Relaxed structures: C2/m TaAs2(100) on P63/mmc NiSb(10-10)

3 cells of TaAs2(100) on 4 of NiSb(10-10), with [001] along [1-210]; the film is strained by +0.6% and −0.1% in the plane and +0.1% along its normal. The learned potential PET-MAD placed the film on the substrate, for up to three pairs of terminations. DFT then relaxed up to 6 Å on each side of the interface, with the rest of the substrate held and the rest of the film rigid, and the same atoms of each slab alone.

The interface (36 As, 32 Ni, 32 Sb and 18 Ta atoms), relaxed in r2SCAN+rVV10:
118
Lattice="7.8296 0 0 0 10.203 0 0 0 38.4" pbc="T T F"
Sb 0.001 1.274 6.914
Sb 3.916 1.274 6.914
Sb 0.001 6.376 6.914
Sb 3.916 6.376 6.914
Ni 1.956 0.03 8.075
Ni 5.871 0.03 8.075
Ni 1.958 2.518 8.073
Ni 5.872 2.518 8.073
Ni 1.956 5.131 8.075
Ni 5.871 5.131 8.075
Ni 1.958 7.62 8.073
Ni 5.872 7.62 8.073
Sb -0.001 3.825 8.998
Sb 3.914 3.825 8.998
Sb -0.001 8.927 8.998
Sb 3.914 8.927 8.998
Sb 1.957 1.275 10.274
Sb 5.872 1.275 10.274
Sb 1.957 6.377 10.274
Sb 5.872 6.377 10.274
Ni 0.001 2.559 11.348
Ni 3.915 2.559 11.348
Ni -0.001 5.094 11.347
Ni 3.914 5.094 11.347
Ni 0.001 7.66 11.348
Ni 3.915 7.66 11.348
Ni -0.001 10.195 11.347
Ni 3.914 10.195 11.347
Sb 1.957 3.826 12.468
Sb 5.872 3.826 12.468
Sb 1.957 8.928 12.468
Sb 5.872 8.928 12.468
Sb 0 1.275 13.598
Sb 3.915 1.275 13.598
Sb 0 6.377 13.598
Sb 3.915 6.377 13.598
Ni 1.925 2.542 14.732
Ni 5.9 2.549 14.747
Ni 1.924 5.109 14.732
Ni 5.9 5.102 14.747
Ni 1.955 7.657 14.718
Ni 5.872 7.653 14.745
Ni 1.955 10.197 14.718
Ni 5.873 10.201 14.744
Sb 3.896 3.826 15.684
Sb 0.001 8.928 15.847
Sb 0.005 3.825 15.939
Sb 3.902 8.925 15.861
Sb 1.925 1.226 17.006
Sb 5.911 1.276 17.024
Sb 1.922 6.423 17.006
Sb 5.908 6.374 17.024
Ni 3.904 2.538 17.822
Ni 3.901 5.112 17.825
Ni 3.885 0.002 18.086
Ni 3.878 7.645 18.094
Ni 7.81 7.667 18.071
Ni 7.812 10.187 18.074
Ni 0.065 2.528 18.284
Ni 0.063 5.12 18.287
Sb 2.122 3.823 19.026
Sb 5.752 3.827 18.976
Sb 1.956 8.929 19.222
Sb 5.798 8.92 19.218
As 0.066 2.09 20.812
As 0.073 5.525 20.826
As 3.295 0.424 21.248
As 3.296 7.191 21.245
As 0.187 8.907 21.314
As 3.308 3.806 21.404
Ta 6.033 0.412 21.532
Ta 6.033 7.202 21.527
Ta 6.009 3.806 21.669
Ta 2.07 2.079 22.96
Ta 2.073 5.535 22.961
Ta 2.172 8.907 23.044
As 4.742 2.063 23.138
As 4.743 5.551 23.136
As 4.824 8.906 23.134
As 0.061 0.393 23.506
As 0.071 3.807 23.517
As 0.061 7.219 23.505
As 2.585 3.806 25.039
As 2.581 0.408 25.066
As 2.581 7.204 25.066
As 5.657 2.095 25.428
As 5.657 5.519 25.428
As 5.665 8.908 25.429
Ta 0.521 2.111 25.572
Ta 0.521 5.501 25.571
Ta 0.515 8.908 25.566
Ta 4.438 0.406 27.066
Ta 4.438 3.807 27.066
Ta 4.438 7.208 27.066
As 7.116 0.405 27.179
As 7.116 3.805 27.179
As 7.116 7.207 27.179
As 2.367 2.105 27.608
As 2.367 5.506 27.608
As 2.367 8.907 27.608
As 4.912 2.106 29.094
As 4.912 5.507 29.094
As 4.912 8.908 29.094
As 0.181 0.402 29.479
As 0.181 3.803 29.479
As 0.181 7.204 29.479
Ta 2.842 0.405 29.68
Ta 2.842 3.805 29.68
Ta 2.842 7.207 29.68
Ta 6.73 2.103 30.999
Ta 6.73 5.504 30.999
Ta 6.73 8.905 30.999
As 1.573 2.103 31.3
As 1.573 5.504 31.3
As 1.573 8.905 31.3
As 4.889 0.399 31.567
As 4.889 3.8 31.567
As 4.889 7.201 31.567

The strained slab of C2/m TaAs2(100) alone (36 As and 18 Ta atoms), relaxed in r2SCAN+rVV10:
54
Lattice="7.8296 0 0 0 10.203 0 0 0 24" pbc="T T F"
As 7.823 2.104 6.659
As 7.823 5.505 6.659
As 7.823 8.906 6.659
As 3.353 0.402 6.972
As 3.353 3.803 6.972
As 3.353 7.204 6.972
Ta 6.042 0.402 7.329
Ta 6.042 3.803 7.329
Ta 6.042 7.204 7.329
Ta 2.086 2.102 8.643
Ta 2.086 5.503 8.643
Ta 2.086 8.904 8.643
As 4.72 2.103 8.823
As 4.72 5.504 8.823
As 4.72 8.905 8.823
As 0.052 0.402 9.202
As 0.052 3.803 9.202
As 0.052 7.204 9.202
As 2.57 0.402 10.714
As 2.57 3.803 10.714
As 2.57 7.204 10.714
As 5.648 2.103 11.133
As 5.648 5.504 11.133
As 5.648 8.905 11.133
Ta 0.509 2.102 11.253
Ta 0.509 5.503 11.253
Ta 0.509 8.904 11.253
Ta 4.419 0.403 12.753
Ta 4.419 3.804 12.753
Ta 4.419 7.205 12.753
As 7.097 0.401 12.866
As 7.097 3.802 12.866
As 7.097 7.203 12.866
As 2.348 2.102 13.294
As 2.348 5.503 13.294
As 2.348 8.904 13.294
As 4.893 2.103 14.78
As 4.893 5.504 14.78
As 4.893 8.905 14.78
As 0.161 0.399 15.165
As 0.161 3.8 15.165
As 0.161 7.201 15.165
Ta 2.823 0.401 15.367
Ta 2.823 3.802 15.367
Ta 2.823 7.203 15.367
Ta 6.71 2.099 16.685
Ta 6.71 5.5 16.685
Ta 6.71 8.901 16.685
As 1.553 2.1 16.986
As 1.553 5.501 16.986
As 1.553 8.902 16.986
As 4.869 0.396 17.254
As 4.869 3.797 17.254
As 4.869 7.198 17.254
